Relaxed point defects in SrAlSiN3 (Cc)

Each is one defect in a periodic cell, named by the atoms that it adds and removes. Nearby atoms may have rearranged, and its site needn't be the most stable one. Unless it was free, the lattice is the bulk crystal's, which may come from another functional.

Al in place of one Si atom (Al25N72Si23Sr24, charge -1), relaxed in r2SCAN:
144
Lattice="-9.8737 -5.7625 5.1235 9.8556 -5.7625 5.1922 -0.009 11.5249 5.1578" pbc="T T T"
Si -3.197 -0.855 2.506
Al 3.164 -0.872 2.489
Al -1.769 2.011 2.472
Si 1.744 2.033 2.498
Sr 0.012 -1.048 2.592
N 0.05 1.702 2.57
Sr 0 4.66 2.615
N -2.298 -2.129 3.251
N 2.617 0.739 3.266
N 2.224 -2.255 3.404
N -2.705 0.623 3.383
Al -6.702 -4.888 5.028
Si -3.203 -4.897 5.085
Al 3.159 -4.885 5.088
Si 6.659 -4.9 5.12
Sr 0.006 -4.699 5.144
Al -1.766 -2 5.053
Si 1.729 -2.021 5.104
Sr -4.926 -1.804 5.144
Si -3.205 0.862 5.085
Al 3.158 0.866 5.077
N -4.889 1.186 5.138
Al -1.819 3.778 5.056
Al 1.744 3.762 5.102
N -4.884 -4.567 5.152
N 4.978 -4.571 5.19
Sr 4.931 -1.803 5.174
N 0.049 -1.684 5.17
Sr 0.022 1.155 5.16
N 4.982 1.178 5.17
N -0.048 4.129 5.163
Sr 0.022 6.81 5.161
N 0.045 9.844 5.174
N -7.233 -6.503 5.808
N -2.3 -3.624 5.826
N 2.639 -0.765 5.85
N -7.229 -0.746 5.791
N -2.331 2.141 5.839
N -2.309 7.896 5.828
N 2.627 -6.509 5.856
N 7.555 -3.624 5.862
N -7.659 -3.519 5.906
N 2.687 5.102 5.904
N -2.709 -6.379 5.962
N 7.15 -6.381 5.996
N 2.211 -3.503 5.985
N -2.709 -0.617 5.961
N 7.149 -0.62 5.996
N 2.278 2.198 6.042
N -2.777 5.15 5.963
N 2.227 8.045 5.99
Al -1.776 -3.751 7.63
Al -6.709 -0.871 7.6
Si -8.142 2.02 7.65
Al -1.772 2.018 7.631
Al -6.713 4.886 7.625
Al -1.774 7.773 7.629
N -4.89 -6.949 7.726
Sr -0.002 -6.828 7.737
Si -3.209 -6.616 7.663
Al 3.16 -6.633 7.653
N 0.039 -4.071 7.747
Sr -4.955 -3.929 7.731
Si 1.72 -3.74 7.682
N -4.881 -1.165 7.727
Sr -0.003 -1.048 7.729
Si -3.202 -0.851 7.664
Al 3.142 -0.877 7.655
Si 6.641 -0.854 7.696
Sr -4.924 1.805 7.715
Sr 4.884 1.812 7.738
Si 1.742 2.007 7.688
Al 8.085 2.007 7.668
N -4.902 4.573 7.745
Sr 0.02 4.669 7.704
Si -3.223 4.909 7.666
Al 3.163 4.908 7.667
Si 6.662 4.909 7.704
N 0.041 7.462 7.744
Sr -4.938 7.576 7.719
Si 1.724 7.788 7.686
N 4.978 -6.948 7.766
Sr 4.937 -3.936 7.756
N 4.958 -1.173 7.761
N 0.044 1.712 7.756
N 4.986 4.586 7.794
Sr 4.922 7.565 7.755
N -2.31 -7.892 8.409
N 2.624 -5.011 8.422
N -7.618 -2.27 8.424
N -2.306 -2.129 8.406
N 7.506 -2.147 8.44
N -7.232 0.757 8.392
N -2.314 3.638 8.408
N 7.568 3.635 8.443
N -2.715 -5.137 8.537
N -2.696 0.623 8.544
N 2.591 0.716 8.47
N -7.66 3.505 8.527
N -2.723 6.392 8.54
N 2.613 6.524 8.46
N 2.216 -8.018 8.551
N 2.207 -2.264 8.565
N 7.13 0.628 8.572
N 2.236 3.495 8.577
N 7.153 6.392 8.579
Al -1.779 -7.766 10.212
Si -3.213 -4.902 10.238
Al 3.151 -4.888 10.221
Al -1.787 -2.007 10.211
Al -6.696 0.898 10.205
Si -3.203 0.871 10.24
Al 3.142 0.871 10.247
Si -8.147 3.748 10.23
Al -1.774 3.762 10.206
Al 8.088 3.756 10.248
Sr -0.013 -10.455 10.316
Si 1.719 -7.785 10.252
N 0.037 -7.451 10.318
Sr -0.01 -4.703 10.328
Si 1.711 -2.022 10.263
Sr -4.978 -1.783 10.316
Sr 4.903 -1.814 10.336
N 0.031 -1.691 10.324
Si 6.634 0.866 10.273
Sr 0.003 1.073 10.314
N -4.874 1.231 10.292
N 4.954 1.208 10.337
Si 1.723 3.741 10.264
Sr -4.937 3.954 10.299
Sr 4.92 3.95 10.333
N 0.041 4.074 10.325
N -2.313 -3.63 10.987
N 2.608 -0.753 11.021
N -2.296 2.138 10.986
N 2.206 -3.504 11.137
N -2.727 -0.617 11.121
N 2.209 2.262 11.147
Al -1.78 2.014 12.79
Si 1.715 2.026 12.841
N 0.03 -4.071 12.906
Sr -0.012 -1.071 12.892
N 0.034 1.696 12.908
N 2.615 0.749 13.579
